Relaxed structures: Pnnm FeAs2(001) on I-42d CuInS2(101)

2 cells of FeAs2(001) on 2 of CuInS2(101), with [100] along [010]; the film is strained by +4.9% and +4.1% in the plane and −2.4% along its normal. The learned potential PET-MAD placed the film on the substrate, for up to three pairs of terminations. DFT then relaxed up to 6 Å on each side of the interface, with the rest of the substrate held and the rest of the film rigid, and the same atoms of each slab alone.

The interface (64 As, 20 Cu, 32 Fe, 20 In and 40 S atoms), relaxed in r2SCAN+rVV10:
176
Lattice="5.4971 0 0 0 12.3887 0 0 0 60.48" pbc="T T F"
S 1.353 5.666 7.19
S 4.101 11.86 7.19
S 4.359 3.288 8.391
S 1.611 9.483 8.391
In 3.139 1.217 8.475
In 0.39 7.411 8.475
In 2.766 5.019 9.055
In 0.017 11.214 9.055
S 1.266 0.827 9.972
S 4.014 7.021 9.972
Cu 5.394 2.672 10.33
Cu 2.646 8.867 10.33
S 1.237 4.461 10.974
S 3.985 10.655 10.974
Cu 2.767 0.115 11.576
Cu 0.018 6.309 11.576
S 4.109 1.922 12.086
S 1.361 8.117 12.086
In 2.748 3.852 12.834
In 0 10.046 12.834
S 4.282 5.705 13.45
S 1.534 11.899 13.45
In 0 1.364 14.066
In 2.748 7.559 14.066
S 1.374 3.289 14.824
S 4.123 9.483 14.824
Cu 0 5.071 15.297
Cu 2.748 11.266 15.297
S 3.963 0.73 15.913
S 1.215 6.925 15.913
Cu 2.748 2.584 16.529
Cu 0 8.778 16.529
S 4.123 4.367 17.002
S 1.374 10.561 17.002
In 0 0.097 17.76
In 2.748 6.291 17.76
S 1.534 1.95 18.376
S 4.282 8.144 18.376
In 0 3.803 18.992
In 2.748 9.998 18.992
S 1.374 5.728 19.751
S 4.123 11.922 19.751
Cu 2.748 1.316 20.224
Cu 0 7.51 20.224
S 3.963 3.17 20.839
S 1.215 9.364 20.839
Cu 2.748 5.023 21.455
Cu 0 11.217 21.455
S 1.374 0.611 21.928
S 4.123 6.806 21.928
In 0 2.536 22.687
In 2.748 8.73 22.687
S 1.534 4.389 23.302
S 4.282 10.584 23.302
In 2.748 0.048 23.918
In 0 6.243 23.918
S 4.123 1.972 24.677
S 1.374 8.167 24.677
Cu 2.748 3.755 25.15
Cu 0 9.95 25.15
S 3.963 5.609 25.766
S 1.215 11.803 25.766
Cu 0.001 1.274 26.39
Cu 2.745 7.469 26.388
S 4.115 9.244 26.85
S 1.468 2.988 26.884
In 0.045 4.898 27.512
In 2.767 11.172 27.605
S 1.432 6.821 28.161
S 4.306 0.651 28.265
In 2.821 2.532 28.962
In 5.327 8.601 28.956
S 1.205 10.669 29.513
S 4.287 4.455 29.577
Cu 0.379 0.385 29.85
Cu 2.314 5.768 29.997
S 3.541 7.737 30.5
S 1.469 1.982 30.927
Cu 2.507 9.712 31.021
Cu 0.436 4.24 31.218
As 2.192 5.442 32.375
Fe 3.027 1.523 32.588
As 4.033 3.681 32.622
Fe 3.265 7.809 32.624
As 2.288 11.635 32.616
As 4.205 9.954 32.759
As 4.904 0.678 33.806
As 4.935 6.835 33.844
As 1.364 2.337 33.929
Fe 0.411 4.577 33.878
As 1.434 8.505 33.864
Fe 0.488 10.789 33.921
Fe 3.171 1.461 35.328
As 4.117 3.728 35.316
As 2.151 5.417 35.295
Fe 3.166 7.66 35.345
As 2.212 11.619 35.341
As 4.138 9.902 35.382
As 4.929 0.635 36.697
As 1.389 2.311 36.705
Fe 0.395 4.566 36.702
As 4.922 6.816 36.695
As 1.392 8.491 36.705
Fe 0.413 10.76 36.702
Fe 3.156 1.472 38.123
As 4.139 3.736 38.123
As 2.185 5.398 38.12
Fe 3.156 7.667 38.123
As 4.139 9.93 38.123
As 2.185 11.592 38.12
As 4.929 0.643 39.52
As 1.386 2.306 39.517
Fe 0.413 4.567 39.519
As 4.929 6.838 39.52
As 1.386 8.5 39.517
Fe 0.413 10.762 39.519
Fe 3.156 1.472 40.917
As 4.139 3.736 40.917
As 2.185 5.398 40.914
Fe 3.156 7.667 40.917
As 4.139 9.93 40.917
As 2.185 11.592 40.914
As 4.929 0.643 42.315
As 1.386 2.306 42.311
Fe 0.413 4.567 42.313
As 4.929 6.838 42.315
As 1.386 8.5 42.311
Fe 0.413 10.762 42.313
Fe 3.156 1.472 43.711
As 4.139 3.736 43.711
As 2.185 5.398 43.708
Fe 3.156 7.667 43.711
As 4.139 9.93 43.711
As 2.185 11.592 43.708
As 4.929 0.643 45.109
As 1.386 2.306 45.105
Fe 0.413 4.567 45.107
As 4.929 6.838 45.109
As 1.386 8.5 45.105
Fe 0.413 10.762 45.107
Fe 3.156 1.472 46.505
As 4.139 3.736 46.505
As 2.185 5.398 46.502
Fe 3.156 7.667 46.505
As 4.139 9.93 46.505
As 2.185 11.592 46.502
As 4.929 0.643 47.903
As 1.386 2.306 47.899
Fe 0.413 4.567 47.901
As 4.929 6.838 47.903
As 1.386 8.5 47.899
Fe 0.413 10.762 47.901
Fe 3.158 1.473 49.293
As 4.139 3.734 49.308
As 2.185 5.406 49.308
Fe 3.158 7.667 49.293
As 4.139 9.928 49.308
As 2.185 11.6 49.308
Fe 0.414 4.569 50.63
Fe 0.414 10.763 50.63
As 4.952 0.624 50.683
As 1.371 2.323 50.681
As 4.952 6.818 50.683
As 1.371 8.517 50.681
Fe 3.162 1.474 52.105
As 4.106 3.71 52.138
As 2.221 5.432 52.139
Fe 3.162 7.669 52.105
As 4.106 9.904 52.138
As 2.221 11.626 52.139
Fe 0.413 4.573 53.205
Fe 0.413 10.767 53.205
As 4.998 0.554 53.361
As 1.327 2.4 53.359
As 4.998 6.748 53.361
As 1.327 8.594 53.359

The strained slab of Pnnm FeAs2(001) alone (64 As and 32 Fe atoms), relaxed in r2SCAN+rVV10:
96
Lattice="5.4971 0 0 0 12.3887 0 0 0 34.56" pbc="T T F"
As 4.043 3.642 6.873
As 2.224 5.487 6.873
As 4.043 9.837 6.873
As 2.224 11.681 6.873
Fe 3.134 1.467 6.959
Fe 3.134 7.662 6.959
As 4.904 0.618 8.127
As 1.365 2.317 8.126
As 4.904 6.812 8.127
As 1.365 8.511 8.126
Fe 0.385 4.564 8.162
Fe 0.385 10.759 8.162
Fe 3.134 1.467 9.617
As 4.106 3.713 9.579
As 2.161 5.417 9.579
Fe 3.134 7.662 9.617
As 4.106 9.907 9.579
As 2.161 11.611 9.579
As 4.899 0.629 10.971
As 1.367 2.306 10.968
Fe 0.385 4.564 10.966
As 4.899 6.824 10.971
As 1.367 8.5 10.968
Fe 0.385 10.758 10.966
Fe 3.13 1.469 12.391
As 4.113 3.732 12.391
As 2.159 5.394 12.389
Fe 3.13 7.663 12.391
As 4.113 9.926 12.391
As 2.159 11.589 12.389
As 4.903 0.639 13.789
As 1.36 2.302 13.785
Fe 0.387 4.564 13.787
As 4.903 6.834 13.789
As 1.36 8.497 13.785
Fe 0.387 10.758 13.787
Fe 3.13 1.469 15.185
As 4.113 3.732 15.185
As 2.159 5.394 15.183
Fe 3.13 7.663 15.185
As 4.113 9.926 15.185
As 2.159 11.589 15.183
As 4.903 0.639 16.583
As 1.36 2.302 16.58
Fe 0.387 4.564 16.581
As 4.903 6.834 16.583
As 1.36 8.497 16.58
Fe 0.387 10.758 16.581
Fe 3.13 1.469 17.979
As 4.113 3.732 17.979
As 2.159 5.394 17.977
Fe 3.13 7.663 17.979
As 4.113 9.926 17.979
As 2.159 11.589 17.977
As 4.903 0.639 19.377
As 1.36 2.302 19.374
Fe 0.387 4.564 19.375
As 4.903 6.834 19.377
As 1.36 8.497 19.374
Fe 0.387 10.758 19.375
Fe 3.13 1.469 20.773
As 4.113 3.732 20.773
As 2.159 5.394 20.771
Fe 3.13 7.663 20.773
As 4.113 9.926 20.773
As 2.159 11.589 20.771
As 4.903 0.639 22.171
As 1.36 2.302 22.168
Fe 0.387 4.564 22.169
As 4.903 6.834 22.171
As 1.36 8.497 22.168
Fe 0.387 10.758 22.169
Fe 3.132 1.469 23.561
As 4.113 3.73 23.577
As 2.159 5.402 23.577
Fe 3.132 7.664 23.561
As 4.113 9.924 23.577
As 2.159 11.597 23.577
As 1.345 2.319 24.949
Fe 0.388 4.565 24.898
As 1.345 8.513 24.949
Fe 0.388 10.759 24.898
As 4.926 0.62 24.952
As 4.926 6.815 24.952
Fe 3.136 1.471 26.373
As 4.079 3.706 26.407
As 2.195 5.428 26.408
Fe 3.136 7.665 26.373
As 4.079 9.9 26.407
As 2.195 11.623 26.408
Fe 0.387 4.569 27.473
Fe 0.387 10.764 27.473
As 4.972 0.55 27.629
As 1.301 2.396 27.627
As 4.972 6.744 27.629
As 1.301 8.591 27.627

The interface (64 As, 20 Cu, 32 Fe, 20 In and 40 S atoms), relaxed in r2SCAN+rVV10:
176
Lattice="5.4971 0 0 0 12.3887 0 0 0 60.48" pbc="T T F"
S 1.465 2.058 7.226
S 4.213 8.253 7.226
Cu 5.491 0.662 7.863
Cu 2.743 6.857 7.863
Cu 0.31 3.42 8.514
Cu 3.058 9.614 8.514
S 1.242 5.568 8.693
S 3.99 11.762 8.693
In 2.645 1.441 9.274
In 5.393 7.635 9.274
S 4.224 3.237 10.058
S 1.476 9.432 10.058
In 2.75 5.154 10.642
In 0.001 11.348 10.642
S 1.394 0.859 11.381
S 4.143 7.053 11.381
Cu 0.013 2.629 11.864
Cu 2.761 8.823 11.864
S 1.215 4.486 12.476
S 3.963 10.68 12.476
Cu 2.748 0.145 13.092
Cu 0 6.339 13.092
S 4.123 1.927 13.565
S 1.374 8.122 13.565
In 2.748 3.852 14.323
In 0 10.046 14.323
S 4.282 5.705 14.939
S 1.534 11.899 14.939
In 0 1.364 15.555
In 2.748 7.559 15.555
S 1.374 3.289 16.314
S 4.123 9.483 16.314
Cu 0 5.071 16.787
Cu 2.748 11.266 16.787
S 3.963 0.73 17.402
S 1.215 6.925 17.402
Cu 2.748 2.584 18.018
Cu 0 8.778 18.018
S 4.123 4.367 18.491
S 1.374 10.561 18.491
In 0 0.097 19.25
In 2.748 6.291 19.25
S 1.534 1.95 19.865
S 4.282 8.144 19.865
In 0 3.803 20.481
In 2.748 9.998 20.481
S 1.374 5.728 21.24
S 4.123 11.922 21.24
Cu 2.748 1.316 21.713
Cu 0 7.51 21.713
S 3.963 3.17 22.329
S 1.215 9.364 22.329
Cu 2.748 5.023 22.944
Cu 0 11.217 22.944
S 1.374 0.611 23.417
S 4.123 6.806 23.417
In 0 2.536 24.176
In 2.748 8.73 24.176
S 1.534 4.389 24.792
S 4.282 10.584 24.792
In 2.748 0.048 25.408
In 0 6.243 25.408
S 1.348 8.187 26.142
S 4.194 1.901 26.203
Cu 2.808 3.681 26.568
Cu 0.051 10.023 26.64
S 3.932 5.593 27.177
S 1.268 11.83 27.343
Cu 2.714 7.44 27.806
Cu 5.423 1.255 28.104
S 1.473 2.959 28.27
S 4.108 9.219 28.258
In 0.053 4.851 28.887
In 2.957 11.241 29.125
S 1.595 6.682 29.632
S 4.095 0.886 29.944
In 5.292 8.271 30.2
In 2.226 2.798 30.702
S 1.074 10.58 30.708
S 4.343 4.244 30.904
As 4.835 1.186 32.417
Fe 0.343 3.434 32.488
As 1.33 5.591 32.577
As 4.907 7.3 32.586
Fe 0.374 9.59 32.561
As 1.225 11.884 32.628
As 2.121 2.553 33.75
Fe 3.115 0.291 33.826
As 4.083 4.232 33.828
As 2.103 8.708 33.772
As 4.075 10.418 33.77
Fe 3.08 6.472 33.879
As 4.865 1.128 35.249
Fe 0.345 3.366 35.257
As 1.304 5.619 35.283
As 4.851 7.334 35.299
Fe 0.337 9.577 35.279
As 1.328 11.813 35.305
Fe 3.097 0.288 36.637
As 2.104 2.54 36.631
As 4.069 4.206 36.635
Fe 3.077 6.469 36.649
As 2.105 8.737 36.633
As 4.069 10.412 36.635
As 4.863 1.111 38.061
Fe 0.337 3.38 38.064
As 1.32 5.643 38.064
As 4.863 7.305 38.061
Fe 0.337 9.574 38.064
As 1.32 11.837 38.064
Fe 3.091 0.28 39.46
As 2.11 2.55 39.462
As 4.064 4.213 39.458
Fe 3.091 6.474 39.46
As 2.11 8.745 39.462
As 4.064 10.408 39.458
As 4.863 1.111 40.855
Fe 0.337 3.38 40.858
As 1.32 5.643 40.858
As 4.863 7.305 40.855
Fe 0.337 9.574 40.858
As 1.32 11.837 40.858
Fe 3.091 0.28 42.254
As 2.11 2.55 42.256
As 4.064 4.213 42.252
Fe 3.091 6.474 42.254
As 2.11 8.745 42.256
As 4.064 10.408 42.252
As 4.863 1.111 43.65
As 4.863 7.305 43.65
Fe 0.337 3.38 43.652
As 1.32 5.643 43.652
Fe 0.337 9.574 43.652
As 1.32 11.837 43.652
Fe 3.091 0.28 45.048
As 2.11 2.55 45.05
As 4.064 4.213 45.047
Fe 3.091 6.474 45.048
As 2.11 8.745 45.05
As 4.064 10.408 45.047
As 4.863 1.111 46.444
Fe 0.337 3.38 46.446
As 1.32 5.643 46.446
As 4.863 7.305 46.444
Fe 0.337 9.574 46.446
As 1.32 11.837 46.446
Fe 3.091 0.28 47.842
As 2.11 2.55 47.844
As 4.064 4.213 47.841
Fe 3.091 6.474 47.842
As 2.11 8.745 47.844
As 4.064 10.408 47.841
As 4.864 1.119 49.25
Fe 0.339 3.38 49.234
As 1.32 5.641 49.25
As 4.864 7.313 49.25
Fe 0.339 9.574 49.234
As 1.32 11.835 49.25
Fe 3.092 0.282 50.571
As 2.134 2.531 50.625
As 4.049 4.23 50.622
Fe 3.092 6.476 50.571
As 2.134 8.726 50.625
As 4.049 10.424 50.622
Fe 0.344 3.381 52.046
Fe 0.344 9.576 52.046
As 4.9 1.145 52.08
As 1.287 5.617 52.079
As 4.9 7.339 52.08
As 1.287 11.811 52.079
Fe 3.092 0.286 53.146
Fe 3.092 6.48 53.146
As 2.18 2.461 53.302
As 4.006 4.307 53.3
As 2.18 8.655 53.302
As 4.006 10.501 53.3
